Relaxed structures: Pnma YAlO3(100) on Pnma ScAlO3(001)

1 cell of YAlO3(100) on 1 of ScAlO3(001), with [001] along [100]; the film is strained by +1.1% and −2.4% in the plane and +0.8% along its normal. The learned potential PET-MAD placed the film on the substrate, for up to three pairs of terminations. DFT then relaxed up to 6 Å on each side of the interface, with the rest of the substrate held and the rest of the film rigid, and the same atoms of each slab alone.

The interface (30 Al, 90 O, 16 Sc and 14 Y atoms), relaxed in r2SCAN+rVV10:
150
Lattice="5.2235 0 0 0 7.1831 0 0 0 51.2" pbc="T T F"
O 0.851 3.776 6.841
O 0.848 7 6.841
O 2.441 1.795 7.143
Sc 5.11 5.388 7.519
Sc 0.343 1.795 7.572
Al 2.489 0.04 7.693
Al 2.489 3.551 7.693
O 2.974 5.387 7.711
O 4.157 0.437 8.584
O 4.158 3.155 8.583
O 1.626 0.362 9.274
O 1.629 3.233 9.276
O 0.247 5.387 9.515
Sc 2.985 1.796 9.98
Al 5.206 0.008 10.103
Al 5.206 3.584 10.103
Sc 2.223 5.386 10.285
O 4.99 1.796 10.708
O 3.639 4.054 11.072
O 3.639 6.722 11.071
O 1.016 4.051 11.648
O 1.015 6.725 11.647
O 2.387 1.796 11.998
Sc 4.859 5.387 12.479
Al 2.612 0 12.583
Al 2.612 3.592 12.583
Sc 0.365 1.796 12.687
O 2.837 5.387 13.168
O 4.206 0.435 13.524
O 4.206 3.157 13.524
O 1.594 0.435 14.105
O 1.594 3.157 14.105
O 0.225 5.387 14.461
Sc 2.977 1.796 14.942
Al 0 0 15.046
Al 0 3.592 15.046
Sc 2.247 5.387 15.15
O 4.999 1.796 15.631
O 3.63 4.026 15.987
O 3.63 6.748 15.987
O 1.018 4.026 16.568
O 1.018 6.748 16.568
O 2.387 1.796 16.924
Sc 4.859 5.387 17.405
Al 2.612 0 17.509
Al 2.612 3.592 17.509
Sc 0.365 1.796 17.613
O 2.837 5.387 18.094
O 4.206 0.435 18.45
O 4.206 3.157 18.45
O 1.594 0.435 19.03
O 1.594 3.157 19.03
O 0.225 5.387 19.386
Sc 2.977 1.796 19.868
Al 0 0 19.971
Al 0 3.592 19.971
Sc 2.247 5.387 20.075
O 4.999 1.796 20.557
O 3.626 4.035 20.912
O 3.626 6.739 20.912
O 1.017 4.034 21.496
O 1.016 6.741 21.496
O 2.38 1.796 21.829
Sc 4.855 5.387 22.318
Al 2.613 0.006 22.431
Al 2.613 3.587 22.432
Sc 0.366 1.796 22.541
O 2.844 5.388 23.041
O 4.206 0.43 23.358
O 4.207 3.162 23.358
O 1.605 0.45 23.948
O 1.605 3.142 23.948
O 0.24 5.388 24.306
Sc 2.968 1.795 24.841
Al 5.221 3.606 24.87
Al 5.221 7.17 24.87
Sc 2.282 5.388 25.013
O 4.994 1.796 25.397
O 3.626 3.953 25.855
O 3.625 6.824 25.854
O 1.039 3.966 26.381
O 1.038 6.81 26.382
O 2.434 1.798 27.045
Al 2.585 3.654 27.397
Al 2.585 7.124 27.397
Y 0.19 1.797 27.523
Y 5.018 5.388 27.576
O 2.808 5.389 27.871
O 4.071 0.341 28.543
O 4.071 3.252 28.544
O 1.451 0.01 28.945
O 1.45 3.583 28.945
Y 2.666 1.797 29.84
O 4.857 5.388 29.894
Al 5.181 0.001 30.098
Al 5.181 3.593 30.099
Y 2.506 5.389 30.241
O 0.311 1.796 30.256
O 3.644 0.27 31.189
O 3.645 3.323 31.19
O 1.05 3.914 31.627
O 1.049 6.862 31.627
Y 5.137 1.797 32.458
O 3.017 5.389 32.627
Al 2.574 0.001 32.745
Al 2.575 3.592 32.745
O 2.131 1.797 32.862
Y 0.012 5.388 33.032
O 4.107 0.318 33.85
O 4.106 3.274 33.853
O 1.494 3.91 34.312
O 1.494 6.866 34.312
Y 2.624 1.797 35.132
O 4.743 5.389 35.301
Al 5.186 0.001 35.419
Al 5.186 3.593 35.419
O 0.406 1.797 35.536
Y 2.525 5.388 35.706
O 3.653 0.318 36.524
O 3.655 3.274 36.527
O 1.043 3.91 36.986
O 1.043 6.866 36.987
Y 5.137 1.797 37.806
O 3.017 5.389 37.976
Al 2.574 0.001 38.093
Al 2.575 3.592 38.093
O 2.131 1.797 38.21
Y 0.012 5.388 38.38
O 4.107 0.318 39.198
O 4.106 3.274 39.201
O 1.485 3.912 39.657
O 1.485 6.864 39.657
Y 2.612 1.797 40.452
O 4.754 5.388 40.701
Al 5.189 0.015 40.789
Al 5.189 3.577 40.788
O 0.408 1.796 40.902
Y 2.467 5.388 41.093
O 3.627 0.298 41.807
O 3.629 3.293 41.81
O 1.074 3.878 42.384
O 1.074 6.897 42.383
Y 5.193 1.799 43.263
Al 2.723 0.092 43.381
Al 2.723 3.5 43.382
O 2.792 5.388 43.47
O 2.137 1.796 43.702
Y 5.063 5.39 43.703
O 4.266 0.132 44.365
O 4.266 3.465 44.366

The strained slab of Pnma YAlO3(100) alone (14 Al, 42 O and 14 Y atoms), relaxed in r2SCAN+rVV10:
70
Lattice="5.2235 0 0 0 7.1831 0 0 0 32" pbc="T T F"
O 0.882 3.721 7.063
O 0.882 7.058 7.063
Y 0.079 1.798 7.718
O 3.002 5.39 7.715
O 2.354 1.798 7.952
Al 2.416 3.69 8.042
Al 2.416 7.09 8.042
Y 5.168 5.39 8.147
O 4.067 0.283 9.027
O 4.067 3.312 9.027
O 1.514 3.891 9.614
O 1.513 6.888 9.613
Y 2.676 1.798 10.32
O 4.739 5.39 10.518
Al 5.178 3.61 10.634
Al 5.178 7.169 10.633
O 0.385 1.798 10.695
Y 2.533 5.39 10.97
O 3.657 0.32 11.748
O 3.658 3.276 11.749
O 1.033 3.902 12.229
O 1.033 6.877 12.229
Y 5.136 1.798 13.035
O 3.016 5.39 13.205
Al 2.573 0.002 13.322
Al 2.574 3.594 13.322
O 2.13 1.798 13.439
Y 0.011 5.389 13.609
O 4.106 0.319 14.428
O 4.105 3.275 14.431
O 1.493 3.911 14.89
O 1.493 6.867 14.89
Y 2.623 1.798 15.709
O 4.742 5.39 15.879
Al 5.185 0.002 15.997
Al 5.184 3.594 15.996
O 0.404 1.798 16.113
Y 2.524 5.389 16.283
O 3.652 0.319 17.101
O 3.654 3.275 17.105
O 1.042 3.911 17.564
O 1.042 6.867 17.564
Y 5.136 1.798 18.383
O 3.016 5.39 18.553
Al 2.573 0.002 18.671
Al 2.574 3.594 18.671
O 2.13 1.798 18.788
Y 0.011 5.389 18.957
O 4.106 0.319 19.776
O 4.105 3.275 19.779
O 1.484 3.913 20.234
O 1.484 6.866 20.235
Y 2.611 1.798 21.03
O 4.753 5.389 21.278
Al 5.188 0.016 21.367
Al 5.188 3.578 21.366
O 0.407 1.797 21.479
Y 2.466 5.389 21.67
O 3.625 0.299 22.384
O 3.628 3.295 22.388
O 1.073 3.879 22.962
O 1.073 6.899 22.961
Y 5.192 1.8 23.841
Al 2.722 0.094 23.958
Al 2.722 3.501 23.959
O 2.791 5.389 24.047
O 2.135 1.797 24.28
Y 5.062 5.391 24.281
O 4.265 0.133 24.942
O 4.265 3.466 24.944
